Relaxed surfaces of PtS2Ge2 (R-3)

Miller indices refer to the conventional cell with roughly a = 11.9 Å, c = 7.3 Å. A slab's termination, or an adsorbate's site, needn't be the most stable one. Unless it was free, the lattice is the bulk crystal's, which may come from another functional.

A (11-20) slab (24 Ge, 12 Pt and 24 S atoms), relaxed in r2SCAN+rVV10:
60
Lattice="7.3056 0 0 -2.6099 13.5565 0 0 0 26.1767" pbc="T T F"
Pt 0.818 3.31 7.489
Ge 0.016 1.16 7.899
S 3.644 6.206 8.003
S -1.277 12.952 7.994
Ge 2.774 8.256 8.271
S 0.043 5.262 8.388
S 2.495 11.733 8.491
Ge 4.675 9.879 9.084
Ge 2.417 3.088 9.201
S 3.854 1.199 9.278
S -1.075 8.023 9.37
Ge 5.901 4.204 9.923
Ge 0.948 10.992 9.974
Pt 6.05 1.687 10.051
Pt 3.594 5.078 10.098
Pt -1.381 11.838 10.078
Ge 1.312 6.049 10.212
Pt 1.092 8.509 10.16
Ge 3.64 12.792 10.184
S 0.938 2.119 10.848
S 3.31 8.913 10.871
Ge 2.375 0.266 10.97
Ge 4.778 7.034 10.989
S -0.134 5.107 11.813
S 2.218 11.921 11.846
S 3.477 3.886 12.149
S -1.491 10.64 12.133
Ge 4.937 1.963 12.249
Ge -0.032 8.729 12.321
Pt 3.647 0.021 13.077
Pt -1.299 6.757 13.1
Ge 4.717 4.816 13.928
Ge -0.23 11.605 13.856
S 6.176 2.892 14.027
S 1.229 9.694 14.044
S 4.826 8.414 14.331
S 2.482 1.671 14.364
Ge -0.028 6.513 15.206
Ge 2.265 13.3 15.188
S 1.41 4.659 15.329
S 3.734 11.422 15.306
Ge 1.036 0.729 15.965
Ge 3.403 7.543 15.993
Pt -1.354 11.826 16.017
Pt 6.059 1.7 16.079
Pt 3.603 5.091 16.126
Pt 1.119 8.497 16.099
Ge -1.21 9.343 16.203
Ge 3.753 2.574 16.254
S 0.813 12.311 16.807
S 5.799 5.579 16.899
Ge -0.069 3.69 16.975
Ge 2.368 10.455 17.093
S 4.548 8.601 17.686
S 2.305 1.516 17.789
Ge 4.27 12.079 17.905
S 6.009 0.572 18.174
S 1.015 7.383 18.182
Ge 2.332 5.618 18.277
Pt 1.529 3.468 18.688

A (11-20) slab (12 Ge, 6 Pt and 12 S atoms), relaxed in r2SCAN+rVV10 with the first 9 atoms held:
30
Lattice="7.1733 0 0 -2.3911 6.9032 0 0 0 25.3718" pbc="T T F"
S 4.787 0.19 10.874
Ge 6.113 2.125 11.018
S -0.005 5.08 11.817
S 2.386 2.013 12.146
Ge 3.722 4.048 12.283
Pt -1.196 3.452 13.088
Ge 1.06 2.855 13.893
S 2.396 4.89 14.031
S 4.787 1.823 14.36
Pt 1.381 6.588 7.488
Ge 3.672 6.53 7.916
S 0.129 1.449 8.008
S -0.194 5.202 8.391
Ge 3.447 1.271 9.193
S 4.749 3.246 9.326
Ge 1.261 4.178 9.945
Pt 1.196 1.718 10.104
Pt 3.566 5.174 10.087
Ge -1.362 6.156 10.215
Ge -1.366 4.688 15.21
S -0.082 6.693 15.351
Ge 6.105 0.755 15.997
Pt 1.203 1.76 16.063
Pt 3.566 5.179 16.094
Ge 3.512 2.704 16.24
S 0.024 3.638 16.849
Ge 1.304 5.718 17.117
S 4.734 1.464 17.696
Ge 1.532 0.074 17.922
S 4.672 5.479 18.178

A (02-21) slab (18 Ge, 9 Pt and 18 S atoms), relaxed in r2SCAN+rVV10:
45
Lattice="8.3979 0 0 0.114 8.3971 0 0 0 26.7583" pbc="T T F"
Ge 7.605 5.647 6.906
S 1.36 5.096 7.404
S 7.451 7.927 7.785
S 4.056 1.1 8.255
Ge 4.25 7.274 8.46
Ge 1.104 8.286 8.721
Pt 6.385 6.245 9.141
Pt 2.114 1.972 9.263
Pt 2.2 6.243 9.319
S 0.072 2.959 9.979
Ge 3.161 4.091 10.026
S 5.499 4.232 10.056
Ge 8.455 5.353 10.114
Ge 5.588 7.301 11.233
Ge 3.005 1.096 11.339
S 3.152 7.152 11.304
S 5.412 1.261 11.365
Ge 8.379 2.934 12.321
S 3.013 4.127 12.455
Ge 5.353 4.245 12.491
S 8.336 5.347 12.486
Pt 2.099 2.128 13.379
Pt 6.298 2.128 13.379
Pt 6.355 6.327 13.379
Ge 7.244 0.011 14.267
S 1.186 0.129 14.303
S 4.375 7.306 14.272
Ge 4.218 1.322 14.437
S 7.185 2.996 15.393
Ge 1.194 3.16 15.419
Ge 7.122 5.353 15.525
S 1.161 5.501 15.454
Ge 4.256 7.301 16.644
S 7.098 0.024 16.702
Ge 1.038 0.165 16.733
S 4.127 1.297 16.78
Pt 2.113 6.41 17.44
Pt 2.085 2.285 17.496
Pt 6.326 6.408 17.617
Ge 3.209 4.367 18.037
Ge 8.461 5.379 18.298
S 0.143 3.156 18.504
S 5.259 4.726 18.973
S 2.953 7.557 19.354
Ge 5.106 7.006 19.852

A (4-3-11) slab (48 Ge, 24 Pt and 48 S atoms), relaxed in r2SCAN+rVV10:
120
Lattice="13.8054 0 0 4.831 16.0859 0 0 0 24.8847" pbc="T T F"
S 13.609 10.038 7.392
S 10.648 1.929 7.464
Pt 0.662 2.202 7.546
S 1.768 4.177 8.009
Ge 7.271 6.753 8.084
Ge 9.67 14.763 8.15
S 3.993 11.863 8.247
Ge 9.873 0.071 8.3
S 7.318 3.42 8.306
Ge 12.454 8.414 8.333
S 9.678 11.478 8.342
Pt 5.608 4.973 8.534
S 9.344 6.072 8.532
Pt 7.96 13.021 8.59
Ge 1.865 0.602 8.714
Ge 6.562 1.404 8.739
Ge 12.575 1.534 8.697
S 3.761 6.448 8.739
Ge 4.137 8.79 8.694
Pt 6.587 8.996 8.708
Ge 8.917 9.459 8.69
S 11.704 14.036 8.665
S 6.094 14.434 8.738
Pt 4.243 0.923 8.793
Ge 3.833 3.298 8.811
Ge 15.4 9.531 8.822
Ge 6.166 11.348 8.881
S 16.708 15.269 8.936
S 14.374 7.34 8.955
Pt 10.461 7.784 9.706
Pt 12.839 15.76 9.805
Ge 14.79 4.127 10.236
Ge 17.219 12.143 10.4
Ge 6.116 5.586 10.809
S 6.686 7.834 10.798
S 11.761 9.48 10.836
S 9.275 1.404 10.896
Ge 8.517 13.674 10.856
S 9.102 15.921 10.911
S 1.07 0.91 10.962
Pt 13.054 2.418 11.017
Ge 2.975 6.684 10.978
Ge 5.346 14.731 11.009
S 3.173 3.512 11.098
Pt 14.308 6.403 11.09
S 3.564 8.967 11.062
Pt 16.682 14.437 11.138
Ge 11.831 6.206 11.156
Pt 15.533 10.456 11.165
S 5.613 11.552 11.202
S 11.248 3.928 11.282
Ge 14.211 14.214 11.269
S 13.682 11.934 11.403
S 8.247 4.911 11.549
Ge 8.823 7.255 11.463
S 10.642 12.988 11.626
Ge 11.223 15.312 11.611
Ge 11.429 0.708 11.752
Ge 13.87 8.732 11.799
Pt 4.317 5.202 12.417
Pt 6.726 13.283 12.468
Ge 8.589 1.691 13.132
Ge 10.978 9.754 13.086
Ge 13.626 3.173 13.274
S 14.207 5.497 13.258
S 16.601 13.575 13.336
Ge 16.025 11.23 13.421
S 11.167 6.551 13.482
Ge 10.638 4.272 13.616
S 13.6 14.558 13.603
Pt 8.167 4.049 13.746
S 5.43 6.933 13.683
Pt 9.316 8.029 13.72
Ge 13.017 12.279 13.729
S 7.479 9.518 13.823
Pt 10.541 12.083 13.794
S 7.87 14.973 13.786
S 5.142 1.489 13.923
Ge 5.697 3.754 13.876
Ge 8.068 11.801 13.906
Pt 11.795 16.067 13.867
S 10.743 0.995 13.988
S 1.941 2.564 13.974
Ge 2.526 4.811 14.029
S 13.088 9.006 14.048
S 4.357 10.651 14.087
Ge 4.927 12.899 14.076
Ge 7.629 6.343 14.485
Ge 10.059 14.358 14.649
Pt 12.009 2.725 15.079
Pt 14.388 10.702 15.179
S 8.14 3.216 15.948
S 10.474 11.146 15.929
Ge 4.877 7.138 16.004
Ge 13.456 0.996 16.145
Pt 1.969 1.477 16.092
S 4.949 4.051 16.146
Ge 9.449 8.954 16.063
S 7.282 12.038 16.146
Ge 7.21 15.187 16.074
Ge 7.442 0.866 16.187
Ge 4.347 1.798 16.171
S 13.145 4.449 16.22
Ge 15.932 9.027 16.195
Pt 4.456 9.49 16.176
Ge 6.906 9.695 16.191
Pt 3.083 5.465 16.294
S 15.504 12.414 16.353
Pt 5.435 13.512 16.351
S 15.171 7.007 16.542
Ge 10.145 2.328 16.584
S 7.05 6.622 16.637
Ge 12.394 10.071 16.552
S 17.531 15.066 16.578
Ge 1.373 3.722 16.735
Ge 3.772 11.732 16.801
S 9.275 14.309 16.876
Pt 5.55 0.198 17.339
S 9.369 0.47 17.421
S 11.24 8.447 17.493

A (21-31) slab (18 Ge, 9 Pt and 18 S atoms), relaxed in r2SCAN+rVV10 with the first 16 atoms held:
45
Lattice="7.3056 0 0 0.1311 11.7947 0 0 0 25.2281" pbc="T T F"
S 6.316 9.761 10.898
S 3.439 2.939 11.247
Ge 1.037 0.8 11.474
Ge 4.83 8.029 11.757
Pt 6.066 0.054 12.044
Pt 6.132 5.952 12.044
Ge 0.128 3.874 12.332
Ge 3.92 11.104 12.615
S 1.518 8.964 12.842
S 5.948 2.143 13.19
S 2.323 0.894 13.543
Ge 0.124 7.265 13.674
Pt 3.718 8.928 13.762
Ge 7.313 10.59 13.851
S 4.983 5.167 13.981
S 1.358 3.918 14.334
S 0.556 5.953 7.205
S 3.92 3.866 7.53
Ge 6.107 6.956 8.301
Ge 2.72 2.184 8.437
Pt 3.813 5.871 8.731
Pt 3.84 11.766 8.797
Ge 5.091 9.57 8.855
Ge 1.467 5.219 9.147
S 6.429 3.039 9.294
S 3.511 7.957 9.789
Ge 5.049 1.305 10.179
Pt 1.247 2.998 10.296
S 0.103 6.794 10.268
Ge 4.911 4.575 10.406
S 2.565 10.957 10.636
S 5.906 8.887 14.652
Ge 3.523 6.75 14.941
Ge 7.234 2.126 15.178
Pt 1.196 0.085 15.51
Pt 1.257 5.995 15.487
Ge 2.295 9.668 15.684
Ge 6.229 5.354 16.016
S 3.715 3.069 16.607
S 1.218 8.038 16.732
Pt 5.975 3.134 16.979
S 4.633 6.655 16.976
Ge 2.125 1.439 17.31
Ge 2.526 4.985 17.498
S 0.717 3.096 18.029

A (24-61) slab (36 Ge, 18 Pt and 36 S atoms), relaxed in r2SCAN+rVV10 with the first 34 atoms held:
90
Lattice="8.3979 0 0 0.3421 18.6728 0 0 0 25.8628" pbc="T T F"
S 0.368 17.435 10.886
S 7.309 10.17 11.061
Ge 1.257 10.135 11.201
Ge 4.43 12.787 11.248
S 3.128 7.03 11.342
Ge 5.561 7.043 11.492
Ge 7.15 2.371 11.612
Pt 6.355 4.707 11.552
Pt 2.327 14.044 11.552
Pt 6.526 14.044 11.552
S 1.185 2.385 11.763
Ge 8.623 15.3 11.857
Ge 3.398 17.952 11.903
S 5.744 17.917 12.044
S 4.287 10.652 12.219
S 4.339 4.349 12.774
S 3.224 15.756 12.949
Ge 5.57 15.721 13.089
Ge 0.345 18.374 13.136
S 7.441 12.616 13.23
Pt 2.099 0.957 13.44
Pt 6.298 0.957 13.44
Pt 2.27 10.293 13.44
Ge 1.476 12.629 13.38
Ge 3.065 7.957 13.5
Ge 4.196 2.213 13.745
S 5.498 7.971 13.651
Ge 7.369 4.865 13.791
S 1.317 4.83 13.932
S 8.6 16.238 14.107
S 0.254 9.935 14.662
S 7.195 2.67 14.837
Ge 1.143 2.635 14.977
Ge 4.316 5.287 15.024
S 3.118 4.914 6.998
S 8.423 6.425 7.194
Ge 2.287 7.168 7.457
S 3.369 14.983 7.514
Ge 5.54 14.397 7.724
S 5.247 7.369 7.95
S 1.299 9.882 7.941
Ge 7.47 10.016 7.902
Pt 6.316 12.115 7.979
Ge 4.999 5.232 8.16
Pt 2.058 3.254 8.253
Ge 8.292 4.283 8.255
Ge 4.065 2.107 8.785
S 4.402 18.57 8.757
Pt 6.11 3.347 8.906
S 4.264 11.868 9.047
Ge 8.414 7.252 9.388
S 7.169 1.365 9.506
Ge 1.145 1.507 9.542
Pt 2.148 8.46 9.675
Pt 6.38 8.553 9.651
Ge 3.239 15.524 9.711
S 5.655 15.458 9.842
Pt 2.413 17.901 9.768
Ge 4.234 9.754 10.017
Ge 7.482 12.36 10.025
S 1.424 12.356 10.165
S 8.407 5.219 10.508
S 3.309 18.247 15.182
Pt 2.179 6.533 15.326
Pt 6.411 6.581 15.33
Ge 7.411 13.538 15.329
Pt 6.55 15.867 15.324
Ge 5.727 18.234 15.343
S 1.344 13.688 15.477
Ge 8.508 7.827 15.696
Ge 3.275 10.345 15.794
S 4.339 3.156 15.949
S 5.635 10.338 15.877
S 4.466 15.289 16.327
S 3.183 8.189 16.687
Ge 0.296 10.801 16.898
Pt 2.282 2.974 17.013
Ge 1.063 5.059 17.032
S 7.253 5.199 17.067
Ge 5.692 8.242 17.142
Pt 6.567 12.084 17.083
Pt 2.285 12.21 17.058
Ge 4.437 13.253 17.102
Ge 2.998 0.649 17.307
S 5.2 0.124 17.531
Ge 7.74 15.666 17.517
S 8.383 8.732 17.8
S 1.308 15.997 18.438
S 7.355 13.663 18.619
Ge 1.39 13.678 18.753

A (0001) slab (30 Ge, 15 Pt and 30 S atoms), relaxed in r2SCAN+rVV10:
75
Lattice="11.9567 0 0 5.9784 10.3548 0 0 0 26.1661" pbc="T T F"
S 12.951 1.8 7.252
S 7.04 8.594 7.252
S 15.879 10.316 7.252
Ge 6.83 0.526 8.048
Ge 3.018 4.177 8.048
Ge 8.087 5.652 8.048
Pt 3.015 1.664 8.428
Pt 9.008 1.78 8.428
Ge 11.312 2.643 8.425
Pt 5.911 6.912 8.428
Ge 15.968 8.475 8.425
Ge 8.589 9.591 8.425
S 13.191 5.094 9.444
S 9.773 6.739 9.444
S 12.907 8.876 9.444
S 5.103 1.402 9.493
S 8.191 3.719 9.493
S 4.641 5.234 9.493
Ge 8.935 0.719 10.579
Ge 2.134 2.257 10.579
Ge 6.866 7.379 10.579
Pt 11.937 3.458 10.68
Pt 8.983 8.643 10.68
Pt 14.95 8.609 10.68
Ge 9.862 4.785 10.797
Ge 14.839 6.149 10.797
Ge 11.169 9.776 10.797
S 2.25 0.257 11.814
S 10.609 1.82 11.814
S 5.076 8.278 11.814
S 7.183 1.676 11.916
S 3.838 3.296 11.916
S 6.914 5.383 11.916
Ge 12.747 4.061 12.95
Ge 9.101 7.64 12.95
Ge 14.023 9.008 12.95
Pt 5.978 0 13.083
Pt 2.989 5.177 13.083
Pt 8.968 5.177 13.083
Ge 3.912 1.347 13.216
Ge 8.834 2.715 13.216
Ge 5.188 6.294 13.216
S 11.022 4.972 14.25
S 14.097 7.059 14.25
S 10.752 8.679 14.25
S 12.859 2.077 14.352
S 7.326 8.535 14.352
S 15.685 10.098 14.352
Ge 6.766 0.579 15.369
Ge 3.097 4.206 15.369
Ge 8.073 5.57 15.369
Pt 2.985 1.746 15.486
Pt 8.952 1.712 15.486
Pt 5.998 6.897 15.486
Ge 11.069 2.976 15.587
Ge 15.801 8.098 15.587
Ge 9 9.635 15.587
S 5.028 1.478 16.722
S 8.162 3.616 16.722
S 13.294 5.121 16.673
S 4.744 5.261 16.722
S 9.744 6.636 16.673
S 12.832 8.953 16.673
Ge 9.346 0.764 17.741
Ge 1.967 1.879 17.741
Pt 12.024 3.443 17.738
Ge 6.623 7.712 17.741
Pt 8.927 8.575 17.738
Pt 14.92 8.691 17.738
Ge 9.849 4.703 18.118
Ge 14.917 6.178 18.118
Ge 11.105 9.829 18.118
S 2.056 0.039 18.914
S 10.895 1.761 18.914
S 4.984 8.555 18.914

A (13-41) slab (24 Ge, 12 Pt and 24 S atoms), relaxed in r2SCAN+rVV10 with the first 21 atoms held:
60
Lattice="8.3979 0 0 -3.9709 13.222 0 0 0 25.5862" pbc="T T F"
Ge 0.117 2.708 11.056
S 4.453 7.36 11.361
Pt 2.213 3.908 11.537
Pt 6.412 3.908 11.537
S -0.026 0.456 11.712
Ge 4.31 5.108 12.018
Ge -0.915 7.726 12.442
S 1.431 7.671 12.576
Ge 3.179 10.828 12.596
S -2.786 10.82 12.746
Pt 2.385 13.149 12.87
S 3.128 2.255 12.993
Ge 5.561 2.247 13.144
S -1.089 5.404 13.164
Ge 1.257 5.349 13.297
Ge 4.43 7.967 13.722
S 0.368 12.619 14.028
Pt -1.871 9.167 14.203
Pt 2.327 9.167 14.203
S 4.287 5.715 14.378
Ge 0.225 10.367 14.684
Ge 3.278 10.575 7.113
S 3.35 8.234 7.151
S -2.687 10.573 7.262
Ge 5.326 8.439 8.064
S 0.254 2.115 8.825
Ge 0.229 10.763 8.807
Pt 2.39 11.774 9.013
Pt -1.904 11.898 9.019
S 0.209 8.641 9.287
Ge 4.373 13.153 9.383
Ge 2.919 2.505 9.522
S 5.433 2.468 9.958
S 1.327 5.524 9.995
Ge -0.873 5.618 10.175
Pt -1.88 7.898 10.176
S 3.008 0.236 10.44
S 3.304 10.077 10.375
Ge 5.366 0.204 10.532
Ge -2.76 10.198 10.54
Ge 3.339 12.842 15.115
S -2.759 12.766 15.157
Ge 3.178 2.875 15.341
S 5.586 2.901 15.407
Pt 2.257 5.191 15.454
S -1.001 7.553 15.715
Ge 1.415 7.497 15.853
S 3.178 10.565 15.891
Ge -2.871 10.581 15.956
Ge 4.353 0.018 16.378
S 0.289 4.579 16.524
Pt 2.188 1.095 16.641
Pt 6.517 1.198 16.77
Ge 0.249 2.436 16.914
S 0.385 10.991 16.985
Ge -0.88 8.357 17.954
Pt -1.693 10.664 17.997
S 1.317 7.82 18.084
Ge -2.845 12.782 18.222
S 3.319 12.897 18.339

A (40-41) slab (30 Ge, 15 Pt and 30 S atoms), relaxed in r2SCAN+rVV10:
75
Lattice="11.7955 0 0 5.7354 10.3072 0 0 0 26.2421" pbc="T T F"
S 7.743 3.127 7.019
Ge 6.303 8.654 7.213
S 2.827 0.586 7.882
S 12.129 10.177 7.975
Ge 0.63 0.733 8.068
Ge 13.668 4.352 8.078
S 8.621 6.28 8.081
Ge 9.369 2.362 8.295
Pt 5.863 3.388 8.309
S 4.995 7.266 8.418
Pt 8.591 8.625 8.367
Pt 11.636 3.037 8.565
Ge 10.375 5.122 9.283
S 3.805 3.675 9.353
Ge 7.029 5.187 9.44
S 13.664 6.366 9.432
Ge 10.843 8.88 9.363
Ge 6.596 1.418 9.564
S 14.546 9.655 10.488
Pt 11.65 6.839 10.608
Ge 7.822 8.176 10.572
Pt 8.769 1.75 10.667
S 12.674 2.971 10.662
Pt 5.708 6.879 10.668
S 8.715 4.119 10.757
Ge 3.662 5.5 10.8
S 5.003 0.445 10.964
S 9.628 7.103 11.802
Ge 16.215 8.631 11.775
Ge 10.962 1.964 11.875
Ge 12.893 8.538 11.904
Ge 12.434 4.94 11.994
S 7.771 10.056 11.989
S 6.58 6.405 12.875
Ge 7.925 1.326 12.962
S 2.867 2.754 13.068
Pt 14.623 5.13 13.121
Pt 11.593 10.283 13.121
Pt 17.49 10.283 13.121
S 14.583 7.506 13.174
Ge 9.524 8.933 13.28
S 10.87 3.855 13.367
Ge 5.016 5.32 14.248
S 9.678 0.204 14.254
Ge 4.557 1.722 14.338
S 7.822 3.156 14.44
Ge 6.488 8.296 14.367
Ge 1.235 1.629 14.468
S 12.447 9.814 15.278
Ge 13.788 4.759 15.442
S 8.735 6.14 15.486
Pt 5.8 3.421 15.634
Pt 11.742 3.381 15.574
S 4.776 7.289 15.58
Pt 8.681 8.509 15.575
Ge 9.628 2.084 15.67
S 2.904 0.605 15.754
Ge 10.854 8.841 16.678
S 3.786 3.894 16.81
Ge 10.421 5.072 16.802
Ge 6.607 1.379 16.879
S 13.644 6.584 16.889
Ge 7.075 5.137 16.959
Pt 5.813 7.223 17.677
S 12.455 2.993 17.824
Pt 8.859 1.634 17.875
Pt 11.587 6.871 17.933
Ge 8.081 7.898 17.947
S 8.828 3.98 18.161
Ge 3.782 5.907 18.164
Ge 16.819 9.526 18.174
S 5.321 0.082 18.267
S 14.623 9.673 18.36
Ge 11.147 1.605 19.029
S 9.706 7.133 19.223
